Relaxed structures: Fm-3m ScSe(100) on Fm-3m HoAs(100)

9 cells of ScSe(100) on 8 of HoAs(100), with [01-1] along [001]; the film is strained by −0.4% and −0.4% in the plane and +0.3% along its normal. The learned potential PET-MAD placed the film on the substrate, for up to three pairs of terminations. DFT then relaxed up to 6 Å on each side of the interface, with the rest of the substrate held and the rest of the film rigid, and the same atoms of each slab alone.

The interface (32 As, 32 Ho, 45 Sc and 45 Se atoms), relaxed in r2SCAN+rVV10:
154
Lattice="8.1507 8.1507 0 -8.1507 8.1507 0 0 0 36" pbc="T T F"
As -0.001 0.005 6.571
As -4.076 4.081 6.571
As -0.001 4.081 6.571
As 4.074 4.081 6.571
As -4.076 8.156 6.571
As -0.001 8.156 6.571
As 4.074 8.156 6.571
As -0.001 12.231 6.571
Ho -2.04 2.044 6.714
Ho 2.035 2.044 6.714
Ho -6.116 6.12 6.714
Ho -2.04 6.12 6.714
Ho 2.035 6.12 6.714
Ho 6.11 6.119 6.714
Ho -2.04 10.195 6.714
Ho 2.035 10.195 6.714
Ho -0.001 0.004 9.517
As -2.04 2.042 9.546
As 2.035 2.042 9.546
Ho -4.076 4.079 9.517
Ho -0.001 4.079 9.517
Ho 4.075 4.079 9.517
As -6.115 6.117 9.546
As -2.04 6.117 9.546
As 2.035 6.117 9.546
As 6.111 6.117 9.546
Ho -4.076 8.155 9.517
Ho -0.001 8.155 9.517
Ho 4.075 8.155 9.517
As -2.04 10.192 9.546
As 2.035 10.192 9.546
Ho -0.001 12.23 9.517
Ho -2.01 2.042 12.407
Ho 2.038 2.041 12.372
As -4.075 4.078 12.41
As -0.003 4.084 12.376
As 4.082 4.083 12.377
Ho -6.111 6.143 12.409
Ho -2.037 6.115 12.407
Ho 2.04 6.09 12.409
Ho 6.114 6.118 12.407
As 8.148 8.149 12.376
As -4.069 8.15 12.377
As 0.002 8.155 12.411
As 4.076 8.155 12.41
Ho -2.063 10.192 12.41
Ho 2.041 10.192 12.411
As 0.002 12.229 12.411
Ho 0.008 0.008 15.179
As 2.039 2.041 15.219
Ho -4.071 4.081 15.163
Ho 0.008 4.074 15.179
Ho 4.076 4.075 15.177
Ho -4.075 8.158 15.177
Ho 0.005 8.155 15.159
Ho 4.08 8.153 15.162
Ho 0.005 12.229 15.159
As -1.971 2.041 15.357
As -2.033 6.113 15.399
As 2.043 6.053 15.365
As 6.117 6.12 15.4
As -6.108 6.179 15.364
As -2.095 10.192 15.371
As 2.046 10.192 15.424
Sc 2.093 10.193 18.22
Sc -0.71 2.043 18.322
Se -0.57 4.709 18.284
Sc 2.093 4.854 18.311
Sc -6.056 7.377 18.311
Se -3.387 7.527 18.291
Sc -3.237 10.194 18.302
Se -3.387 12.859 18.291
Se -0.569 15.678 18.283
Se 2.104 7.526 18.392
Se -0.57 10.193 18.389
Se 4.765 10.193 18.396
Se 2.104 12.859 18.392
Sc -3.243 4.85 18.539
Sc 4.909 7.386 18.538
Se -6.047 10.193 18.514
Sc -0.705 7.387 18.553
Sc -0.705 13 18.552
Sc -0.629 4.77 21.045
Sc -3.322 7.464 21.048
Sc -3.322 12.922 21.049
Sc -0.628 15.615 21.044
Se -0.615 2.042 21.096
Se 2.101 4.76 21.095
Se -6.05 7.477 21.094
Sc 2.103 7.471 21.087
Sc -6.048 10.194 21.14
Se -3.332 10.193 21.094
Sc -0.621 10.194 21.085
Se 2.101 10.193 21.097
Sc 4.822 10.194 21.088
Sc 2.103 12.915 21.086
Se -3.339 4.753 21.166
Se -0.608 7.484 21.17
Se 4.812 7.484 21.165
Se -0.608 12.903 21.17
Sc -0.616 2.045 23.839
Sc -3.333 4.762 23.839
Se -0.616 4.762 23.839
Sc 2.101 4.762 23.839
Sc -6.05 7.479 23.839
Se -3.333 7.479 23.839
Sc -0.616 7.479 23.839
Se 2.101 7.478 23.839
Sc 4.818 7.479 23.839
Se -6.05 10.195 23.839
Sc -3.333 10.195 23.839
Se -0.616 10.195 23.839
Sc 2.101 10.195 23.839
Se 4.818 10.195 23.839
Se -3.333 12.912 23.839
Sc -0.616 12.912 23.839
Se 2.101 12.912 23.839
Se -0.616 15.629 23.839
Se -0.621 2.035 26.489
Se -3.337 4.752 26.489
Se 2.096 4.752 26.489
Se -6.054 7.468 26.489
Se -0.621 7.468 26.489
Se 4.813 7.468 26.489
Se -3.337 10.185 26.489
Se 2.096 10.185 26.489
Se -0.621 12.902 26.489
Sc -0.619 4.751 26.635
Sc -3.336 7.468 26.635
Sc 2.098 7.468 26.635
Sc -6.053 10.185 26.635
Sc -0.619 10.185 26.635
Sc 4.814 10.185 26.635
Sc -3.336 12.902 26.635
Sc 2.098 12.902 26.635
Sc -0.619 15.619 26.635
Sc -0.622 2.04 29.057
Sc -3.338 4.757 29.057
Sc 2.095 4.757 29.057
Sc -6.055 7.474 29.057
Sc -0.622 7.474 29.057
Sc 4.812 7.474 29.057
Sc -3.338 10.191 29.057
Sc 2.095 10.191 29.057
Sc -0.622 12.908 29.057
Se -0.622 4.756 29.422
Se -3.339 7.473 29.422
Se 2.095 7.473 29.422
Se -6.056 10.189 29.422
Se -0.622 10.189 29.422
Se 4.812 10.189 29.422
Se -3.339 12.906 29.422
Se 2.095 12.906 29.422
Se -0.622 15.623 29.422

The strained slab of Fm-3m ScSe(100) alone (45 Sc and 45 Se atoms), relaxed in r2SCAN+rVV10:
90
Lattice="8.1507 8.1507 0 -8.1507 8.1507 0 0 0 25.6" pbc="T T F"
Se -0.606 4.767 7.117
Se -3.323 7.483 7.116
Se 2.111 7.483 7.116
Se -6.04 10.2 7.116
Se -0.606 10.2 7.116
Se 4.828 10.2 7.116
Se -3.323 12.917 7.116
Se 2.111 12.917 7.116
Se -0.606 15.634 7.116
Sc -0.606 2.05 7.583
Sc -3.323 4.767 7.583
Sc 2.111 4.766 7.583
Sc -6.04 7.484 7.583
Sc -0.606 7.484 7.583
Sc 4.828 7.484 7.583
Sc -3.323 10.2 7.583
Sc 2.111 10.2 7.583
Sc -0.606 12.917 7.583
Sc -0.605 4.766 9.921
Sc -3.322 7.484 9.921
Sc 2.112 7.484 9.921
Sc -6.039 10.2 9.921
Sc -0.605 10.2 9.921
Sc 4.829 10.2 9.921
Sc -3.322 12.917 9.921
Sc 2.112 12.917 9.921
Sc -0.605 15.635 9.921
Se -0.605 2.05 10.164
Se -3.322 4.767 10.164
Se 2.112 4.767 10.164
Se -6.039 7.484 10.164
Se -0.605 7.484 10.164
Se 4.829 7.484 10.164
Se -3.322 10.201 10.164
Se 2.112 10.201 10.164
Se -0.605 12.918 10.164
Sc -0.603 2.054 12.807
Sc -3.32 4.771 12.807
Se -0.603 4.771 12.807
Sc 2.114 4.771 12.807
Sc -6.037 7.488 12.807
Se -3.32 7.488 12.807
Sc -0.603 7.488 12.807
Se 2.114 7.488 12.807
Sc 4.831 7.488 12.807
Se -6.037 10.205 12.807
Sc -3.32 10.205 12.807
Se -0.603 10.205 12.807
Sc 2.114 10.205 12.807
Se 4.831 10.205 12.807
Se -3.32 12.922 12.807
Sc -0.603 12.922 12.807
Se 2.114 12.922 12.807
Se -0.603 15.639 12.807
Se -0.608 2.044 15.457
Se -3.325 4.761 15.457
Se 2.109 4.761 15.457
Se -6.042 7.478 15.457
Se -0.608 7.478 15.457
Se 4.826 7.478 15.457
Se -3.325 10.195 15.457
Se 2.109 10.195 15.457
Se -0.608 12.912 15.457
Sc -0.607 4.761 15.604
Sc -3.324 7.478 15.604
Sc 2.11 7.478 15.604
Sc -6.041 10.194 15.604
Sc -0.607 10.194 15.604
Sc 4.827 10.194 15.604
Sc -3.324 12.911 15.604
Sc 2.11 12.911 15.604
Sc -0.607 15.628 15.604
Sc -0.609 2.05 18.025
Sc -3.326 4.767 18.025
Sc 2.108 4.767 18.025
Sc -6.043 7.484 18.025
Sc -0.609 7.484 18.025
Sc 4.825 7.484 18.025
Sc -3.326 10.201 18.025
Sc 2.108 10.201 18.025
Sc -0.609 12.917 18.025
Se -0.61 4.765 18.39
Se -3.327 7.482 18.39
Se 2.107 7.482 18.39
Se -6.043 10.199 18.39
Se -0.61 10.199 18.39
Se 4.824 10.199 18.39
Se -3.327 12.916 18.39
Se 2.107 12.916 18.39
Se -0.61 15.633 18.39
